Relaxed surfaces of TiSi5Ru4 (P4/mmm)

Miller indices refer to the conventional cell with roughly a = 4.2 Å, c = 8.0 Å. A slab's termination, or an adsorbate's site, needn't be the most stable one. Unless it was free, the lattice is the bulk crystal's, which may come from another functional.

A (001) slab (8 Ru, 10 Si and 2 Ti atoms), relaxed in RPBE:
20
Lattice="4.1466 0 0 0 4.1466 0 0 0 29.0627" pbc="T T F"
Si 2.073 2.073 7.091
Si 0 0 7.47
Ru 2.073 0 8.798
Ru 0 2.073 8.798
Si 2.073 2.073 10.292
Ti 0 0 10.359
Ru 2.073 0 11.996
Ru 0 2.073 11.996
Si 0 0 13.349
Si 2.073 2.073 13.358
Si 0 0 15.714
Si 2.073 2.073 15.705
Ru 2.073 0 17.066
Ru 0 2.073 17.066
Ti 0 0 18.704
Si 2.073 2.073 18.771
Ru 2.073 0 20.265
Ru 0 2.073 20.265
Si 0 0 21.593
Si 2.073 2.073 21.971

A (001) slab with H added as an adsorbate (1 H, 32 Ru, 40 Si and 8 Ti atoms), relaxed in RPBE with the first 40 atoms held:
81
Lattice="8.2932 0 0 0 8.2932 0 0 0 29.0627" pbc="T T F"
Si 2.073 2.073 5.841
Si 6.22 2.073 5.841
Si 2.073 6.22 5.841
Si 6.22 6.22 5.841
Si 0 0 6.22
Si 4.147 0 6.22
Si 0 4.147 6.22
Si 4.147 4.147 6.22
Ru 2.073 0 7.548
Ru 6.22 0 7.548
Ru 0 2.073 7.548
Ru 4.147 2.073 7.548
Ru 2.073 4.147 7.548
Ru 6.22 4.147 7.548
Ru 0 6.22 7.548
Ru 4.147 6.22 7.548
Si 2.073 2.073 9.042
Si 6.22 2.073 9.042
Si 2.073 6.22 9.042
Si 6.22 6.22 9.042
Ti 0 0 9.109
Ti 4.147 0 9.109
Ti 0 4.147 9.109
Ti 4.147 4.147 9.109
Ru 2.073 0 10.746
Ru 6.22 0 10.746
Ru 0 2.073 10.746
Ru 4.147 2.073 10.746
Ru 2.073 4.147 10.746
Ru 6.22 4.147 10.746
Ru 0 6.22 10.746
Ru 4.147 6.22 10.746
Si 0 0 12.099
Si 4.147 0 12.099
Si 2.073 2.073 12.108
Si 6.22 2.073 12.108
Si 0 4.147 12.099
Si 4.147 4.147 12.099
Si 2.073 6.22 12.108
Si 6.22 6.22 12.108
Si 0 0 14.464
Si 4.147 0 14.463
Si 2.074 2.074 14.453
Si 6.22 2.074 14.453
Si 0 4.147 14.463
Si 4.147 4.147 14.465
Si 2.074 6.22 14.453
Si 6.22 6.22 14.453
Ru 2.075 0 15.814
Ru 6.218 0 15.814
Ru 0 2.075 15.814
Ru 4.147 2.074 15.819
Ru 2.074 4.147 15.819
Ru 6.219 4.147 15.819
Ru 0 6.218 15.814
Ru 4.147 6.219 15.819
Ti 0 0 17.451
Ti 4.147 0 17.455
Si 2.075 2.075 17.512
Si 6.218 2.075 17.512
Ti 0 4.147 17.455
Ti 4.147 4.147 17.461
Si 2.075 6.218 17.512
Si 6.218 6.218 17.512
Ru 2.054 0 19.018
Ru 6.239 0 19.018
Ru 0 2.054 19.018
Ru 4.147 2.069 19.032
Ru 2.069 4.147 19.032
Ru 6.224 4.147 19.032
Ru 0 6.239 19.018
Ru 4.147 6.224 19.032
Si 4.147 4.147 20.3
Si 0 0 20.41
Si 4.147 0 20.37
Si 0 4.147 20.37
Si 2.036 2.036 20.661
Si 6.257 2.036 20.661
Si 2.036 6.257 20.661
Si 6.257 6.257 20.661
H 0 0 21.909

A (001) slab (32 Ru, 40 Si and 8 Ti atoms), relaxed in RPBE with the first 40 atoms held:
80
Lattice="8.2932 0 0 0 8.2932 0 0 0 29.0627" pbc="T T F"
Si 2.073 2.073 5.841
Si 6.22 2.073 5.841
Si 2.073 6.22 5.841
Si 6.22 6.22 5.841
Si 0 0 6.22
Si 4.147 0 6.22
Si 0 4.147 6.22
Si 4.147 4.147 6.22
Ru 2.073 0 7.548
Ru 6.22 0 7.548
Ru 0 2.073 7.548
Ru 4.147 2.073 7.548
Ru 2.073 4.147 7.548
Ru 6.22 4.147 7.548
Ru 0 6.22 7.548
Ru 4.147 6.22 7.548
Si 2.073 2.073 9.042
Si 6.22 2.073 9.042
Si 2.073 6.22 9.042
Si 6.22 6.22 9.042
Ti 0 0 9.109
Ti 4.147 0 9.109
Ti 0 4.147 9.109
Ti 4.147 4.147 9.109
Ru 2.073 0 10.746
Ru 6.22 0 10.746
Ru 0 2.073 10.746
Ru 4.147 2.073 10.746
Ru 2.073 4.147 10.746
Ru 6.22 4.147 10.746
Ru 0 6.22 10.746
Ru 4.147 6.22 10.746
Si 0 0 12.099
Si 4.147 0 12.099
Si 2.073 2.073 12.108
Si 6.22 2.073 12.108
Si 0 4.147 12.099
Si 4.147 4.147 12.099
Si 2.073 6.22 12.108
Si 6.22 6.22 12.108
Si 0 0 14.46
Si 4.147 0 14.463
Si 2.074 2.074 14.454
Si 6.22 2.074 14.454
Si 0 4.147 14.463
Si 4.147 4.147 14.468
Si 2.074 6.22 14.454
Si 6.22 6.22 14.454
Ru 2.077 0 15.804
Ru 6.216 0 15.804
Ru 0 2.077 15.804
Ru 4.147 2.075 15.824
Ru 2.075 4.147 15.824
Ru 6.218 4.147 15.824
Ru 0 6.216 15.804
Ru 4.147 6.218 15.824
Ti 0 0 17.432
Ti 4.147 0 17.458
Si 2.086 2.086 17.52
Si 6.207 2.086 17.52
Ti 0 4.147 17.458
Ti 4.147 4.147 17.469
Si 2.086 6.207 17.52
Si 6.207 6.207 17.52
Ru 2.053 0 18.981
Ru 6.24 0 18.981
Ru 0 2.053 18.981
Ru 4.147 2.069 19.045
Ru 2.069 4.147 19.045
Ru 6.225 4.147 19.045
Ru 0 6.24 18.981
Ru 4.147 6.225 19.045
Si 4.147 0 20.322
Si 0 4.147 20.322
Si 4.147 4.147 20.269
Si 0 0 20.592
Si 1.926 1.926 20.703
Si 6.367 1.926 20.703
Si 1.926 6.367 20.703
Si 6.367 6.367 20.703

A (001) slab with CO added as an adsorbate (1 C, 1 O, 32 Ru, 40 Si and 8 Ti atoms), relaxed in RPBE with the first 40 atoms held:
82
Lattice="8.2932 0 0 0 8.2932 0 0 0 29.0627" pbc="T T F"
Si 2.073 2.073 5.841
Si 6.22 2.073 5.841
Si 2.073 6.22 5.841
Si 6.22 6.22 5.841
Si 0 0 6.22
Si 4.147 0 6.22
Si 0 4.147 6.22
Si 4.147 4.147 6.22
Ru 2.073 0 7.548
Ru 6.22 0 7.548
Ru 0 2.073 7.548
Ru 4.147 2.073 7.548
Ru 2.073 4.147 7.548
Ru 6.22 4.147 7.548
Ru 0 6.22 7.548
Ru 4.147 6.22 7.548
Si 2.073 2.073 9.042
Si 6.22 2.073 9.042
Si 2.073 6.22 9.042
Si 6.22 6.22 9.042
Ti 0 0 9.109
Ti 4.147 0 9.109
Ti 0 4.147 9.109
Ti 4.147 4.147 9.109
Ru 2.073 0 10.746
Ru 6.22 0 10.746
Ru 0 2.073 10.746
Ru 4.147 2.073 10.746
Ru 2.073 4.147 10.746
Ru 6.22 4.147 10.746
Ru 0 6.22 10.746
Ru 4.147 6.22 10.746
Si 0 0 12.099
Si 4.147 0 12.099
Si 2.073 2.073 12.108
Si 6.22 2.073 12.108
Si 0 4.147 12.099
Si 4.147 4.147 12.099
Si 2.073 6.22 12.108
Si 6.22 6.22 12.108
Si 6.193 6.192 14.446
Si 0.038 0.037 14.469
Si 2.046 2.045 14.457
Si 6.25 2.098 14.453
Si 8.266 4.11 14.467
Si 4.18 4.179 14.467
Si 2.099 6.249 14.453
Si 4.111 8.265 14.467
Ru 6.22 0.004 15.76
Ru 4.143 2.074 15.773
Ru 2.076 4.142 15.772
Ru 6.225 4.143 15.842
Ru 0.006 6.218 15.759
Ru 4.144 6.224 15.842
Ru 2.074 0.006 15.878
Ru 0.008 2.073 15.878
Ti 4.252 0.096 17.517
Si 2.087 2.084 17.486
Si 6.225 2.052 17.49
Ti 4.055 4.053 17.508
Ti 0.099 4.251 17.519
Si 2.054 6.224 17.49
Si 6.241 6.24 17.476
Ti 8.19 8.188 17.515
Ru 6.235 4.153 18.821
Ru 4.154 6.232 18.821
Ru 2.05 0.012 18.904
Ru 0.014 2.047 18.904
Ru 4.179 2.097 19.438
Ru 2.098 4.177 19.441
Ru 6.197 0 19.563
Ru 0.002 6.195 19.564
Si 0.134 0.133 20.516
Si 1.998 1.995 20.508
Si 6.386 2.28 20.59
Si 8.099 3.953 20.563
Si 4.347 4.343 20.559
Si 6.029 6.026 20.593
Si 2.282 6.384 20.591
Si 3.955 8.096 20.561
C 1.074 1.058 22.016
O 1.091 1.044 23.21

A (001) slab with CO added as an adsorbate (1 C, 1 O, 32 Ru, 40 Si and 8 Ti atoms), relaxed in RPBE with the first 40 atoms held:
82
Lattice="8.2932 0 0 0 8.2932 0 0 0 29.0627" pbc="T T F"
Si 2.073 2.073 5.841
Si 6.22 2.073 5.841
Si 2.073 6.22 5.841
Si 6.22 6.22 5.841
Si 0 0 6.22
Si 4.147 0 6.22
Si 0 4.147 6.22
Si 4.147 4.147 6.22
Ru 2.073 0 7.548
Ru 6.22 0 7.548
Ru 0 2.073 7.548
Ru 4.147 2.073 7.548
Ru 2.073 4.147 7.548
Ru 6.22 4.147 7.548
Ru 0 6.22 7.548
Ru 4.147 6.22 7.548
Si 2.073 2.073 9.042
Si 6.22 2.073 9.042
Si 2.073 6.22 9.042
Si 6.22 6.22 9.042
Ti 0 0 9.109
Ti 4.147 0 9.109
Ti 0 4.147 9.109
Ti 4.147 4.147 9.109
Ru 2.073 0 10.746
Ru 6.22 0 10.746
Ru 0 2.073 10.746
Ru 4.147 2.073 10.746
Ru 2.073 4.147 10.746
Ru 6.22 4.147 10.746
Ru 0 6.22 10.746
Ru 4.147 6.22 10.746
Si 0 0 12.099
Si 4.147 0 12.099
Si 2.073 2.073 12.108
Si 6.22 2.073 12.108
Si 0 4.147 12.099
Si 4.147 4.147 12.099
Si 2.073 6.22 12.108
Si 6.22 6.22 12.108
Si 4.181 0 14.465
Si 8.261 0 14.467
Si 6.217 2.045 14.453
Si 2.071 2.103 14.453
Si 0.031 4.147 14.466
Si 4.109 4.147 14.467
Si 2.071 6.19 14.453
Si 6.217 6.248 14.453
Ru 2.076 0 15.766
Ru 6.22 0 15.829
Ru 4.145 2.073 15.826
Ru 8.29 2.076 15.827
Ru 2.071 4.147 15.829
Ru 6.217 4.147 15.764
Ru 4.145 6.22 15.826
Ru 8.29 6.217 15.827
Ti 0.103 0 17.472
Ti 4.057 0 17.496
Si 2.073 2.06 17.489
Si 6.216 2.088 17.494
Ti 4.245 4.147 17.497
Ti 8.186 4.147 17.497
Si 2.073 6.233 17.489
Si 6.216 6.205 17.494
Ru 6.246 0 18.821
Ru 2.073 4.147 18.798
Ru 0.002 2.07 19.04
Ru 4.151 2.074 19.028
Ru 0.002 6.223 19.04
Ru 4.151 6.22 19.028
Ru 2.089 0 19.375
Ru 6.214 4.147 19.408
Si 8.118 0 20.361
Si 4.368 0 20.527
Si 6.169 1.875 20.556
Si 2.075 2.318 20.586
Si 0.243 4.147 20.56
Si 3.898 4.147 20.588
Si 2.075 5.975 20.586
Si 6.169 6.419 20.556
C 7.349 0 22.133
O 7.437 0 23.3

A (001) slab with H added as an adsorbate (1 H, 32 Ru, 40 Si and 8 Ti atoms), relaxed in RPBE with the first 40 atoms held:
81
Lattice="8.2932 0 0 0 8.2932 0 0 0 29.0627" pbc="T T F"
Si 2.073 2.073 5.841
Si 6.22 2.073 5.841
Si 2.073 6.22 5.841
Si 6.22 6.22 5.841
Si 0 0 6.22
Si 4.147 0 6.22
Si 0 4.147 6.22
Si 4.147 4.147 6.22
Ru 2.073 0 7.548
Ru 6.22 0 7.548
Ru 0 2.073 7.548
Ru 4.147 2.073 7.548
Ru 2.073 4.147 7.548
Ru 6.22 4.147 7.548
Ru 0 6.22 7.548
Ru 4.147 6.22 7.548
Si 2.073 2.073 9.042
Si 6.22 2.073 9.042
Si 2.073 6.22 9.042
Si 6.22 6.22 9.042
Ti 0 0 9.109
Ti 4.147 0 9.109
Ti 0 4.147 9.109
Ti 4.147 4.147 9.109
Ru 2.073 0 10.746
Ru 6.22 0 10.746
Ru 0 2.073 10.746
Ru 4.147 2.073 10.746
Ru 2.073 4.147 10.746
Ru 6.22 4.147 10.746
Ru 0 6.22 10.746
Ru 4.147 6.22 10.746
Si 0 0 12.099
Si 4.147 0 12.099
Si 2.073 2.073 12.108
Si 6.22 2.073 12.108
Si 0 4.147 12.099
Si 4.147 4.147 12.099
Si 2.073 6.22 12.108
Si 6.22 6.22 12.108
Si 2.044 2.044 14.448
Si 0.036 0.035 14.468
Si 6.248 2.102 14.451
Si 8.255 4.112 14.467
Si 4.186 4.186 14.468
Si 2.102 6.248 14.451
Si 6.192 6.192 14.452
Si 4.112 8.256 14.467
Ru 4.149 2.073 15.756
Ru 2.072 4.149 15.756
Ru 8.291 6.22 15.759
Ru 6.22 8.292 15.759
Ru 8.291 2.075 15.856
Ru 6.221 4.15 15.87
Ru 4.15 6.221 15.87
Ru 2.075 8.291 15.857
Ti 4.259 0.123 17.53
Si 2.081 2.081 17.483
Si 6.216 2.066 17.482
Ti 4.026 4.026 17.515
Ti 0.123 4.259 17.53
Si 2.066 6.216 17.482
Si 6.222 6.221 17.468
Ti 8.18 8.181 17.531
Ru 2.082 0.001 18.839
Ru 0.001 2.083 18.84
Ru 6.206 4.147 18.873
Ru 4.147 6.206 18.873
Ru 6.237 0.033 19.596
Ru 0.032 6.237 19.592
Ru 4.142 2.053 19.651
Ru 2.052 4.143 19.653
Si 4.318 4.318 20.481
Si 6.083 6.082 20.497
Si 0.215 0.214 20.569
Si 1.879 1.879 20.623
Si 6.422 2.266 20.638
Si 8.082 3.94 20.581
Si 2.265 6.423 20.637
Si 3.94 8.083 20.582
H 5.198 5.199 21.718

A (001) slab with H added as an adsorbate (1 H, 32 Ru, 40 Si and 8 Ti atoms), relaxed in RPBE with the first 40 atoms held:
81
Lattice="8.2932 0 0 0 8.2932 0 0 0 29.0627" pbc="T T F"
Si 2.073 2.073 5.841
Si 6.22 2.073 5.841
Si 2.073 6.22 5.841
Si 6.22 6.22 5.841
Si 0 0 6.22
Si 4.147 0 6.22
Si 0 4.147 6.22
Si 4.147 4.147 6.22
Ru 2.073 0 7.548
Ru 6.22 0 7.548
Ru 0 2.073 7.548
Ru 4.147 2.073 7.548
Ru 2.073 4.147 7.548
Ru 6.22 4.147 7.548
Ru 0 6.22 7.548
Ru 4.147 6.22 7.548
Si 2.073 2.073 9.042
Si 6.22 2.073 9.042
Si 2.073 6.22 9.042
Si 6.22 6.22 9.042
Ti 0 0 9.109
Ti 4.147 0 9.109
Ti 0 4.147 9.109
Ti 4.147 4.147 9.109
Ru 2.073 0 10.746
Ru 6.22 0 10.746
Ru 0 2.073 10.746
Ru 4.147 2.073 10.746
Ru 2.073 4.147 10.746
Ru 6.22 4.147 10.746
Ru 0 6.22 10.746
Ru 4.147 6.22 10.746
Si 0 0 12.099
Si 4.147 0 12.099
Si 2.073 2.073 12.108
Si 6.22 2.073 12.108
Si 0 4.147 12.099
Si 4.147 4.147 12.099
Si 2.073 6.22 12.108
Si 6.22 6.22 12.108
Si 0.024 0.026 14.466
Si 2.051 2.051 14.453
Si 6.24 2.097 14.454
Si 8.268 4.123 14.47
Si 4.175 4.168 14.466
Si 2.093 6.242 14.452
Si 6.2 6.195 14.452
Si 4.118 8.269 14.463
Ru 2.069 0.004 15.83
Ru 6.219 0.003 15.773
Ru 4.149 2.073 15.782
Ru 2.075 4.143 15.785
Ru 4.151 6.216 15.827
Ru 8.289 6.221 15.789
Ru 8.287 2.076 15.853
Ru 6.223 4.141 15.854
Ti 4.222 0.063 17.489
Si 2.077 2.088 17.486
Si 6.208 2.06 17.507
Ti 4.086 4.074 17.495
Ti 0.079 4.219 17.507
Si 2.054 6.2 17.481
Si 6.236 6.227 17.488
Ti 8.208 8.239 17.497
Ru 4.148 6.211 18.845
Ru 2.064 8.292 18.828
Ru 8.291 2.094 18.926
Ru 6.243 4.146 18.912
Ru 4.129 2.059 19.237
Ru 2.092 4.148 19.328
Ru 0.007 6.234 19.304
Ru 6.205 8.275 19.289
Si 6.265 2.15 20.512
Si 8.183 4.042 20.469
Si 2.227 6.381 20.527
Si 0.181 0.146 20.567
Si 1.959 1.877 20.555
Si 4.313 4.304 20.578
Si 6.034 6.092 20.553
Si 3.946 8.116 20.567
H 8.104 3.977 21.963

A (001) slab (32 Ru, 40 Si and 8 Ti atoms), relaxed in RPBE with the first 40 atoms held:
80
Lattice="8.2932 0 0 0 8.2932 0 0 0 29.0627" pbc="T T F"
Si 2.073 2.073 5.841
Si 6.22 2.073 5.841
Si 2.073 6.22 5.841
Si 6.22 6.22 5.841
Si 0 0 6.22
Si 4.147 0 6.22
Si 0 4.147 6.22
Si 4.147 4.147 6.22
Ru 2.073 0 7.548
Ru 6.22 0 7.548
Ru 0 2.073 7.548
Ru 4.147 2.073 7.548
Ru 2.073 4.147 7.548
Ru 6.22 4.147 7.548
Ru 0 6.22 7.548
Ru 4.147 6.22 7.548
Si 2.073 2.073 9.042
Si 6.22 2.073 9.042
Si 2.073 6.22 9.042
Si 6.22 6.22 9.042
Ti 0 0 9.109
Ti 4.147 0 9.109
Ti 0 4.147 9.109
Ti 4.147 4.147 9.109
Ru 2.073 0 10.746
Ru 6.22 0 10.746
Ru 0 2.073 10.746
Ru 4.147 2.073 10.746
Ru 2.073 4.147 10.746
Ru 6.22 4.147 10.746
Ru 0 6.22 10.746
Ru 4.147 6.22 10.746
Si 0 0 12.099
Si 4.147 0 12.099
Si 2.073 2.073 12.108
Si 6.22 2.073 12.108
Si 0 4.147 12.099
Si 4.147 4.147 12.099
Si 2.073 6.22 12.108
Si 6.22 6.22 12.108
Si 0.036 0.036 14.468
Si 2.046 2.046 14.451
Si 6.249 2.102 14.451
Si 8.259 4.113 14.468
Si 4.183 4.182 14.468
Si 2.102 6.249 14.45
Si 6.193 6.193 14.45
Si 4.112 8.26 14.468
Ru 2.074 0.001 15.848
Ru 6.221 0.001 15.762
Ru 0.001 2.075 15.848
Ru 4.148 2.074 15.762
Ru 2.075 4.148 15.761
Ru 6.221 4.148 15.848
Ru 0.001 6.221 15.761
Ru 4.147 6.221 15.848
Ti 4.267 0.119 17.534
Si 2.077 2.078 17.47
Si 6.218 2.071 17.471
Ti 4.028 4.03 17.534
Ti 0.12 4.268 17.535
Si 2.071 6.219 17.471
Si 6.223 6.223 17.471
Ti 8.176 8.175 17.535
Ru 2.074 0.001 18.821
Ru 0.001 2.075 18.822
Ru 6.221 4.148 18.822
Ru 4.147 6.221 18.822
Ru 6.222 0.001 19.632
Ru 4.148 2.075 19.636
Ru 2.074 4.149 19.634
Ru 0.001 6.222 19.645
Si 0.213 0.214 20.566
Si 1.879 1.879 20.603
Si 6.416 2.27 20.602
Si 8.083 3.936 20.566
Si 4.359 4.36 20.564
Si 6.024 6.026 20.605
Si 2.271 6.418 20.606
Si 3.936 8.083 20.563
